Relaxed surfaces of Sb2I4Sn3Se (R3m)

Miller indices refer to the conventional cell with roughly a = 4.3 Å, c = 68.4 Å. A slab's termination, or an adsorbate's site, needn't be the most stable one. Unless it was free, the lattice is the bulk crystal's, which may come from another functional.

A (0001) slab (4 I, 2 Sb, 1 Se and 3 Sn atoms), relaxed in r2SCAN+rVV10 with the first 5 atoms held:
10
Lattice="4.3022 0 0 -2.1511 3.7258 0 0 0 33.6617" pbc="T T F"
I 0 0 14.405
Sn 2.151 1.242 16.364
Se 0 2.484 18.06
Sn 0 0 19.752
I 2.151 1.242 21.718
I 0 0 7.129
Sn 2.151 1.242 9.083
I 0 2.484 11.04
Sb 0 2.484 24.99
Sb 2.151 1.242 26.533

A (11-20) slab (24 I, 12 Sb, 6 Se and 18 Sn atoms), relaxed in r2SCAN+rVV10 with the first 20 atoms held:
60
Lattice="7.4517 0 0 2.4839 22.6593 0 0 0 25.0356" pbc="T T F"
Sb 4.968 0.758 11.442
I 2.484 4.035 11.442
Sn 7.452 5.993 11.442
I 4.968 7.947 11.442
I 2.484 11.301 11.442
Sn 7.452 13.26 11.442
Se 4.968 14.955 11.442
Sn 2.484 16.648 11.442
I 7.452 18.613 11.442
Sb 4.968 21.874 11.442
Sb 1.242 0.758 13.593
I 6.21 4.035 13.593
Sn 3.726 5.993 13.593
I 1.242 7.947 13.593
I 6.21 11.301 13.593
Sn 3.726 13.26 13.593
Se 8.694 14.955 13.593
Sn 6.21 16.648 13.593
I 3.726 18.613 13.593
Sb 8.694 21.874 13.593
I 7.312 18.294 6.773
I 2.554 4.219 6.924
Sn 7.554 6.23 6.911
I 2.584 11.505 6.88
Sn 2.425 16.391 6.932
I 4.924 7.91 6.983
Sn 7.465 13.242 7.024
Se 4.953 14.907 7.147
Sb 4.749 0.953 8.417
Sb 5.194 21.672 8.415
I 6.421 4.309 8.837
I 3.453 18.374 8.822
Se 8.653 14.882 8.935
Sn 6.141 16.617 8.945
Sn 3.75 6.024 8.99
I 1.2 7.949 9.042
I 6.361 11.346 8.981
Sn 3.785 13.261 9.028
Sb 1.063 0.924 9.655
Sb 8.865 21.693 9.665
Sb 4.789 0.924 15.38
Sb 5.14 21.693 15.371
Sn 7.476 6.024 16.045
I 4.926 7.949 15.994
Sn 7.511 13.261 16.008
I 2.636 11.346 16.054
Se 4.927 14.882 16.101
Sn 2.416 16.617 16.091
I 2.696 4.309 16.199
I 7.179 18.374 16.214
Sb 1.023 0.953 16.619
Sb 8.92 21.672 16.621
Se 8.679 14.907 17.889
Sn 3.739 13.242 18.011
I 6.28 4.219 18.111
Sn 3.828 6.23 18.125
I 1.198 7.91 18.053
Sn 6.15 16.391 18.104
I 6.31 11.505 18.155
I 3.586 18.294 18.262

A (0001) slab (4 I, 2 Sb, 1 Se and 3 Sn atoms), relaxed in r2SCAN+rVV10 with the first 4 atoms held:
10
Lattice="4.3022 0 0 -2.1511 3.7258 0 0 0 33.5853" pbc="T T F"
Sn 0 0 12.487
I 2.151 1.242 14.453
Sb 0 2.484 17.713
Sb 2.151 1.242 19.256
I 0 0 7.138
Sn 2.151 1.242 9.096
Se 0 2.484 10.797
I 0 2.484 22.53
Sn 0 0 24.49
I 2.151 1.242 26.445

A (01-12) slab (24 I, 12 Sb, 6 Se and 18 Sn atoms), relaxed in r2SCAN+rVV10 with the first 22 atoms held:
60
Lattice="8.6045 0 0 0 22.795 0 0 0 25.391" pbc="T T F"
Sn 2.151 15.601 10.844
Sn 6.453 15.601 10.844
I 0 6.817 11.13
I 4.302 6.817 11.13
Se 0 13.783 11.894
Se 4.302 13.783 11.894
Sn 2.151 4.739 12.152
Sn 6.453 4.739 12.152
Sb 0 20.661 12.648
Sb 4.302 20.661 12.648
Sn 2.151 11.963 12.944
Sn 6.453 11.963 12.944
I 0 2.658 13.173
I 4.302 2.658 13.173
I 2.151 17.285 13.527
I 6.453 17.285 13.527
I 0 9.88 13.965
I 4.302 9.88 13.965
Sb 2.151 22.06 14.05
Sb 6.453 22.06 14.05
Sn 0 15.195 14.547
Sn 4.302 15.195 14.547
I 6.511 7.432 7.324
Sn 0.003 15.671 7.335
I 2.203 7.563 7.471
Se 1.997 14.191 8.313
Se 6.569 14.161 8.343
Sn 0.043 5.569 8.359
Sn 4.319 5.572 8.364
Sn 0.001 12.505 9.292
I 2.224 3.302 9.38
I 6.523 3.334 9.352
Sn 4.37 12.412 9.399
I 4.37 17.389 9.591
I 0.067 17.609 9.615
Sb 7.064 20.827 10.05
Sb 2.784 20.761 10.055
I 6.284 10.243 10.152
I 2.245 10.274 10.468
Sb 0.612 22.61 10.66
Sb 4.87 22.626 10.66
I 1.967 6.387 14.764
I 6.27 6.383 14.756
Se 6.438 13.277 15.398
Se 2.16 13.407 15.6
Sn 4.148 4.179 15.847
Sn 8.454 4.18 15.846
Sb 1.531 20.139 16.063
Sb 5.843 20.144 16.069
Sn 4.38 11.37 16.57
Sn 8.539 11.357 16.59
Sb 3.654 21.972 16.65
Sb 7.961 21.986 16.647
I 1.927 2.417 17.062
I 6.226 2.422 17.066
I 4.196 16.548 17.382
I 8.54 16.373 17.49
I 6.464 9.428 17.624
I 2.144 9.52 17.627
Sn 2.152 14.612 18.062

A (0 1 -1 11) slab (16 I, 8 Sb, 4 Se and 12 Sn atoms), relaxed in r2SCAN+rVV10 with the first 10 atoms held:
40
Lattice="4.3022 0 0 2.1511 26.459 0 0 0 26.9613" pbc="T T F"
Sb 2.151 18.131 12.811
I 4.302 26.211 13.332
I 4.302 21.579 13.44
Sn 2.151 23.896 13.387
I 4.302 12.093 13.522
Sn 2.151 9.768 13.57
Se 4.302 7.677 13.76
Sn 2.151 5.584 13.948
I 4.302 3.265 14
Sb 2.151 15.526 14.141
I 4.302 15.972 6.661
Sn 2.151 13.848 6.969
Se 4.302 11.63 7.324
Sn 2.151 9.704 7.352
I 4.302 7.138 7.499
Sb 2.151 18.651 8.49
Sb 4.302 20.084 9.747
I 2.151 14.17 9.903
Se 2.151 9.673 10.105
Sn 4.302 11.728 10.103
I 4.302 1.858 10.239
I 2.151 23.703 10.331
Sn 4.302 26.173 10.309
Sn 4.302 7.496 10.412
I 2.151 5.267 10.58
Sb 4.302 17.465 10.941
Sb 4.302 16.286 15.973
I 2.151 10.133 16.506
Sn 4.302 7.632 16.553
I 2.151 24.292 16.611
Se 2.151 5.685 16.711
Sn 4.302 22.029 16.771
Sn 4.302 3.471 16.971
I 2.151 1.324 17.132
I 2.151 19.637 17.204
Sb 4.302 13.723 17.276
Sb 2.151 15.195 18.486
I 4.302 22.446 19.767
Sn 2.151 19.971 20.155
I 4.302 17.837 20.402
